Relaxed structures: P4/nmm CuMnAs(001) on F-43m InAs(100)

5 cells of CuMnAs(001) on 4 of InAs(100), with [2-10] along [01-1]; the film is strained by +1.9% and +1.9% in the plane and −2.1% along its normal. The learned potential PET-MAD placed the film on the substrate, for up to three pairs of terminations. DFT then relaxed up to 6 Å on each side of the interface, with the rest of the substrate held and the rest of the film rigid, and the same atoms of each slab alone.

The interface (52 As, 20 Cu, 32 In and 20 Mn atoms), relaxed in r2SCAN+rVV10:
124
Lattice="0 8.6093 0 -8.6093 0 0 0 0 50.4" pbc="T T F"
As -2.156 0.004 7.188
As -6.461 4.309 7.188
In -2.152 1.643 9.118
In -6.458 2.656 9.104
In -6.457 5.948 9.118
In -2.154 6.961 9.104
As -8.605 2.158 10.558
As -4.31 2.157 10.557
As -4.301 6.463 10.558
As -0.005 6.462 10.557
In -8.585 0.006 12.106
In -4.329 0.006 12.106
In -4.281 4.311 12.106
In -0.025 4.31 12.106
As -6.457 0 13.618
As -2.152 0 13.618
As -6.457 4.305 13.618
As -2.152 4.305 13.618
In -6.457 2.152 15.14
In -2.152 2.152 15.14
In -6.457 6.457 15.14
In -2.152 6.457 15.14
As -4.305 2.152 16.662
As 0 2.152 16.662
As -4.305 6.457 16.662
As 0 6.457 16.662
In -4.305 0 18.184
In 0 0 18.184
In -4.305 4.305 18.184
In 0 4.305 18.184
As -6.457 0 19.706
As -2.152 0 19.706
As -6.457 4.305 19.706
As -2.152 4.305 19.706
In -6.457 2.152 21.228
In -2.152 2.152 21.228
In -6.457 6.457 21.228
In -2.152 6.457 21.228
As -4.305 2.152 22.749
As 0 2.152 22.749
As -4.305 6.457 22.749
As 0 6.457 22.749
In -4.305 0 24.271
In 0 0 24.271
In -4.305 4.305 24.271
In 0 4.305 24.271
As -6.457 0 25.793
As -2.152 0 25.793
As -6.457 4.305 25.793
As -2.152 4.305 25.793
In -6.478 2.116 27.31
In -2.176 2.204 27.323
In -2.128 6.41 27.332
In -6.469 6.5 27.316
As -0.022 2.071 28.838
As -4.341 2.242 28.819
As -4.303 6.564 28.823
As -8.578 6.269 28.869
In -3.804 0.107 30.341
In -4.86 4.421 30.325
In -0.432 8.465 30.278
In -8.046 4.08 30.503
As -2.161 4.704 31.014
As -6.43 0.383 31.401
Cu -2.057 0.285 32.378
Cu -6.342 4.665 32.484
Cu -7.248 2.287 32.614
Cu -1.269 2.998 32.563
Cu -2.834 6.385 32.617
Cu -5.494 7.135 32.641
Cu -4.477 1.284 32.687
Cu -3.718 3.835 32.69
Cu -0.434 5.489 32.684
Cu -8.229 7.979 32.719
As -0.411 1.283 34.068
As -7.249 6.284 34.144
As -3.717 8.046 34.136
As -5.463 2.99 34.158
As -2.074 4.652 34.389
Mn -6.381 0.378 34.463
Mn -2.876 2.053 34.608
Mn -8.089 3.795 34.62
Mn -4.651 5.527 34.609
Mn -1.228 7.255 34.633
Mn -0.346 1.239 36.587
Mn -5.491 2.942 36.643
Mn -7.232 6.379 36.63
Mn -3.774 8.09 36.63
Mn -2.062 4.661 36.809
As -6.371 0.358 37.02
As -2.933 2.06 37.1
As -8.073 3.785 37.107
As -4.658 5.539 37.105
As -1.178 7.267 37.106
Cu -2.059 0.358 38.717
Cu -4.642 1.219 38.717
Cu -7.225 2.08 38.717
Cu -1.198 2.941 38.717
Cu -3.781 3.802 38.717
Cu -6.364 4.662 38.717
Cu -0.337 5.523 38.717
Cu -2.92 6.384 38.717
Cu -5.503 7.245 38.717
Cu -8.086 8.106 38.717
As -0.337 1.219 40.337
As -5.503 2.941 40.337
As -2.059 4.662 40.337
As -7.225 6.384 40.337
As -3.781 8.106 40.337
Mn -6.364 0.358 40.801
Mn -2.92 2.08 40.801
Mn -8.086 3.802 40.801
Mn -4.642 5.523 40.801
Mn -1.198 7.245 40.801
Mn -0.337 1.219 42.767
Mn -5.503 2.941 42.767
Mn -2.059 4.662 42.767
Mn -7.225 6.384 42.767
Mn -3.781 8.106 42.767
As -6.364 0.358 43.232
As -2.92 2.08 43.232
As -8.086 3.802 43.232
As -4.642 5.523 43.232
As -1.198 7.245 43.232

The strained slab of P4/nmm CuMnAs(001) alone (20 As, 20 Cu and 20 Mn atoms), relaxed in r2SCAN+rVV10:
60
Lattice="0 8.6093 0 -8.6093 0 0 0 0 24" pbc="T T F"
Cu -2.062 0.371 6.79
Cu -4.645 1.232 6.79
Cu -7.227 2.093 6.79
Cu -1.201 2.954 6.79
Cu -3.784 3.815 6.79
Cu -6.367 4.676 6.79
Cu -0.34 5.537 6.79
Cu -2.923 6.397 6.79
Cu -5.505 7.259 6.79
Cu -8.088 8.119 6.79
As -0.34 1.232 8.252
As -5.505 2.954 8.252
As -2.062 4.676 8.252
As -7.227 6.398 8.252
As -3.784 8.12 8.252
Mn -6.367 0.372 8.662
Mn -2.923 2.094 8.662
Mn -8.089 3.815 8.662
Mn -4.645 5.537 8.662
Mn -1.201 7.259 8.662
Mn -0.341 1.236 10.738
Mn -5.507 2.957 10.738
Mn -2.063 4.679 10.738
Mn -7.229 6.401 10.738
Mn -3.785 8.123 10.738
As -6.368 0.375 11.176
As -2.924 2.096 11.176
As -8.089 3.818 11.176
As -4.646 5.54 11.176
As -1.202 7.262 11.176
Cu -2.063 0.375 12.81
Cu -4.646 1.236 12.81
Cu -7.229 2.097 12.81
Cu -1.202 2.958 12.81
Cu -3.785 3.819 12.81
Cu -6.368 4.68 12.81
Cu -0.341 5.541 12.81
Cu -2.924 6.402 12.81
Cu -5.507 7.263 12.81
Cu -8.09 8.124 12.81
As -0.341 1.236 14.43
As -5.507 2.958 14.43
As -2.063 4.68 14.43
As -7.229 6.402 14.43
As -3.785 8.124 14.43
Mn -6.368 0.375 14.894
Mn -2.924 2.097 14.894
Mn -8.09 3.819 14.894
Mn -4.646 5.541 14.894
Mn -1.202 7.263 14.894
Mn -0.341 1.236 16.861
Mn -5.507 2.958 16.861
Mn -2.063 4.68 16.861
Mn -7.229 6.402 16.861
Mn -3.785 8.124 16.861
As -6.368 0.375 17.325
As -2.924 2.097 17.325
As -8.09 3.819 17.325
As -4.646 5.541 17.325
As -1.202 7.263 17.325

The interface (52 As, 20 Cu, 32 In and 20 Mn atoms), relaxed in r2SCAN+rVV10:
124
Lattice="0 8.6093 0 -8.6093 0 0 0 0 48" pbc="T T F"
In -4.298 4.301 6.864
In -8.603 8.605 6.864
As -6.111 0.003 6.99
As -2.489 0.003 6.989
As -6.793 4.307 6.989
As -1.806 4.308 6.99
In -6.456 2.156 8.59
In -2.152 2.154 8.589
In -6.457 6.458 8.589
In -2.151 6.461 8.59
As 0 2.145 10.125
As -4.304 2.159 10.127
As -4.305 6.45 10.125
As 0 6.464 10.127
In -4.305 0 11.635
In 0 0 11.635
In -4.305 4.305 11.635
In 0 4.305 11.635
As -6.457 0 13.157
As -2.152 0 13.157
As -6.457 4.305 13.157
As -2.152 4.305 13.157
In -6.457 2.152 14.679
In -2.152 2.152 14.679
In -6.457 6.457 14.679
In -2.152 6.457 14.679
As -4.305 2.152 16.201
As 0 2.152 16.201
As -4.305 6.457 16.201
As 0 6.457 16.201
In -4.305 0 17.723
In 0 0 17.723
In -4.305 4.305 17.723
In 0 4.305 17.723
As -6.457 0 19.245
As -2.152 0 19.245
As -6.457 4.305 19.245
As -2.152 4.305 19.245
In -6.457 2.152 20.767
In -2.152 2.152 20.767
In -6.457 6.457 20.767
In -2.152 6.457 20.767
As -4.305 2.152 22.289
As 0 2.152 22.289
As -4.305 6.457 22.289
As 0 6.457 22.289
In -4.305 0 23.811
In 0 0 23.811
In -4.305 4.305 23.811
In 0 4.305 23.811
As -2.164 4.298 25.28
As -6.469 8.575 25.256
As -2.126 0.035 25.416
As -6.43 4.335 25.377
In -6.358 2.111 26.794
In -2.053 6.421 26.87
In -6.419 6.518 26.922
In -2.098 2.253 26.965
As -8.432 2.379 28.422
As -4.189 6.691 28.44
In -4.52 0.881 28.533
In -0.242 5.135 28.635
As -7.83 7.812 28.914
As -3.582 3.562 29.009
Cu -0.215 0.978 30.427
Cu -2.758 1.787 30.546
Cu -5.356 2.675 30.522
Cu -7.913 3.479 30.526
Cu -4.552 5.417 30.46
Cu -1.012 7.049 30.515
Cu -3.574 7.886 30.494
Cu -6.259 0.108 30.564
Cu -1.948 4.38 30.594
Cu -7.101 6.157 30.568
As -6.219 4.429 32.001
As -4.524 0.934 32.109
As -1.054 2.651 32.123
As -2.739 6.17 32.065
As -7.945 7.884 32.231
Mn -1.887 0.118 32.515
Mn -7.096 1.81 32.541
Mn -3.639 3.571 32.517
Mn -0.217 5.26 32.517
Mn -5.367 7.015 32.55
Mn -6.221 4.423 34.521
Mn -4.514 0.955 34.593
Mn -1.056 2.688 34.587
Mn -2.754 6.15 34.555
Mn -7.935 7.88 34.668
As -1.929 0.12 35.018
As -7.069 1.854 35.032
As -3.644 3.564 35.01
As -0.193 5.273 35.015
As -5.351 6.985 35.031
Cu -6.221 0.117 36.649
Cu -0.194 0.978 36.649
Cu -2.777 1.839 36.649
Cu -5.36 2.699 36.649
Cu -7.943 3.56 36.649
Cu -1.916 4.421 36.649
Cu -4.499 5.282 36.649
Cu -7.082 6.143 36.649
Cu -1.055 7.004 36.649
Cu -3.638 7.865 36.649
As -4.499 0.978 38.269
As -1.055 2.699 38.269
As -6.221 4.421 38.269
As -2.777 6.143 38.269
As -7.943 7.865 38.269
Mn -1.916 0.117 38.733
Mn -7.082 1.839 38.733
Mn -3.638 3.56 38.733
Mn -0.194 5.282 38.733
Mn -5.36 7.004 38.733
Mn -4.499 0.978 40.7
Mn -1.055 2.699 40.7
Mn -6.221 4.421 40.7
Mn -2.777 6.143 40.7
Mn -7.943 7.865 40.7
As -1.916 0.117 41.164
As -7.082 1.839 41.164
As -3.638 3.56 41.164
As -0.194 5.282 41.164
As -5.36 7.004 41.164

The interface (52 As, 20 Cu, 32 In and 20 Mn atoms), relaxed in r2SCAN+rVV10:
124
Lattice="0 8.6093 0 -8.6093 0 0 0 0 50.4" pbc="T T F"
As -2.156 0.004 6.967
As -6.461 4.309 6.967
In -2.152 1.643 8.897
In -6.458 2.656 8.883
In -6.457 5.948 8.897
In -2.154 6.961 8.883
As -8.605 2.158 10.337
As -4.31 2.157 10.336
As -4.301 6.463 10.337
As -0.005 6.462 10.336
In -8.585 0.006 11.885
In -4.329 0.006 11.884
In -4.281 4.311 11.885
In -0.025 4.31 11.884
As -6.457 0 13.397
As -2.152 0 13.397
As -6.457 4.305 13.397
As -2.152 4.305 13.397
In -6.457 2.152 14.919
In -2.152 2.152 14.919
In -6.457 6.457 14.919
In -2.152 6.457 14.919
As -4.305 2.152 16.441
As 0 2.152 16.441
As -4.305 6.457 16.441
As 0 6.457 16.441
In -4.305 0 17.962
In 0 0 17.962
In -4.305 4.305 17.962
In 0 4.305 17.962
As -6.457 0 19.484
As -2.152 0 19.484
As -6.457 4.305 19.484
As -2.152 4.305 19.484
In -6.457 2.152 21.006
In -2.152 2.152 21.006
In -6.457 6.457 21.006
In -2.152 6.457 21.006
As -4.305 2.152 22.528
As 0 2.152 22.528
As -4.305 6.457 22.528
As 0 6.457 22.528
In -4.305 0 24.05
In 0 0 24.05
In -4.305 4.305 24.05
In 0 4.305 24.05
As -6.457 0 25.572
As -2.152 0 25.572
As -6.457 4.305 25.572
As -2.152 4.305 25.572
In -6.41 2.116 27.104
In -2.199 2.188 27.104
In -2.191 6.422 27.099
In -6.415 6.492 27.099
As 0 2.152 28.597
As -8.608 6.459 28.593
As -4.303 6.453 28.65
As -4.304 2.149 28.652
In -0.095 0.008 30.118
In -8.514 4.299 30.115
In -4.756 4.302 30.198
In -3.85 8.604 30.198
As -2.289 4.48 31.178
As -6.319 8.416 31.175
As -7.782 4.664 32.727
As -0.818 8.226 32.73
As -6.118 1.591 32.776
As -2.466 2.687 32.772
As -4.302 6.448 32.823
Mn -3.413 0.268 33.026
Mn -5.192 4.019 33.025
Mn -1.708 5.805 33.218
Mn -6.894 7.087 33.216
Mn -8.598 2.14 33.266
Mn -6.038 1.222 35.236
Mn -2.558 3.051 35.233
Mn -7.752 4.694 35.241
Mn -0.843 8.191 35.242
Mn -4.298 6.442 35.267
As -3.435 0.428 35.636
As -5.16 3.846 35.635
As -1.716 5.598 35.714
As -6.88 7.286 35.714
As -8.602 2.137 35.764
Cu -7.737 0.406 37.322
Cu -1.75 1.274 37.301
Cu -4.298 2.137 37.273
Cu -6.845 3.001 37.301
Cu -0.859 3.868 37.321
Cu -3.463 4.715 37.297
Cu -6.011 5.554 37.295
Cu -8.602 6.442 37.302
Cu -2.584 7.329 37.296
Cu -5.132 8.169 37.298
As -6.02 1.276 38.907
As -2.576 2.998 38.907
As -7.742 4.72 38.907
As -4.298 6.442 38.907
As -0.854 8.164 38.907
Mn -3.437 0.416 39.371
Mn -8.603 2.137 39.371
Mn -5.159 3.859 39.371
Mn -1.715 5.581 39.371
Mn -6.881 7.303 39.371
Mn -6.02 1.276 41.338
Mn -2.576 2.998 41.338
Mn -7.742 4.72 41.338
Mn -4.298 6.442 41.338
Mn -0.854 8.164 41.338
As -3.437 0.416 41.802
As -8.603 2.137 41.802
As -5.159 3.859 41.802
As -1.715 5.581 41.802
As -6.881 7.303 41.802
Cu -7.742 0.416 43.422
Cu -1.715 1.276 43.422
Cu -4.298 2.137 43.422
Cu -6.881 2.998 43.422
Cu -0.854 3.859 43.422
Cu -3.437 4.72 43.422
Cu -6.02 5.581 43.422
Cu -8.603 6.442 43.422
Cu -2.576 7.303 43.422
Cu -5.159 8.164 43.422

The strained slab of P4/nmm CuMnAs(001) alone (20 As, 20 Cu and 20 Mn atoms), relaxed in r2SCAN+rVV10:
60
Lattice="0 8.6093 0 -8.6093 0 0 0 0 24" pbc="T T F"
As -6.013 1.267 6.601
As -2.569 2.989 6.601
As -7.734 4.711 6.601
As -4.291 6.433 6.601
As -0.847 8.155 6.601
Mn -3.429 0.406 6.987
Mn -8.595 2.127 6.987
Mn -5.151 3.849 6.987
Mn -1.708 5.571 6.987
Mn -6.873 7.293 6.987
Mn -6.016 1.273 9.096
Mn -2.572 2.995 9.096
Mn -7.738 4.717 9.096
Mn -4.294 6.439 9.096
Mn -0.85 8.161 9.096
As -3.433 0.413 9.594
As -8.599 2.135 9.594
As -5.155 3.857 9.594
As -1.712 5.579 9.594
As -6.877 7.3 9.594
Cu -7.739 0.414 11.196
Cu -1.712 1.275 11.196
Cu -4.295 2.135 11.196
Cu -6.878 2.997 11.196
Cu -0.851 3.857 11.196
Cu -3.434 4.719 11.196
Cu -6.017 5.579 11.196
Cu -8.6 6.441 11.196
Cu -2.573 7.301 11.196
Cu -5.156 8.163 11.196
As -6.018 1.276 12.81
As -2.574 2.998 12.81
As -7.74 4.72 12.81
As -4.296 6.442 12.81
As -0.852 8.164 12.81
Mn -3.435 0.416 13.274
Mn -8.601 2.137 13.274
Mn -5.157 3.859 13.274
Mn -1.713 5.581 13.274
Mn -6.879 7.303 13.274
Mn -6.018 1.276 15.241
Mn -2.574 2.998 15.241
Mn -7.74 4.72 15.241
Mn -4.296 6.442 15.241
Mn -0.852 8.164 15.241
As -3.435 0.416 15.705
As -8.601 2.137 15.705
As -5.157 3.859 15.705
As -1.713 5.581 15.705
As -6.879 7.303 15.705
Cu -7.74 0.416 17.325
Cu -1.713 1.276 17.325
Cu -4.296 2.137 17.325
Cu -6.879 2.998 17.325
Cu -0.852 3.859 17.325
Cu -3.435 4.72 17.325
Cu -6.018 5.581 17.325
Cu -8.601 6.442 17.325
Cu -2.574 7.303 17.325
Cu -5.157 8.164 17.325
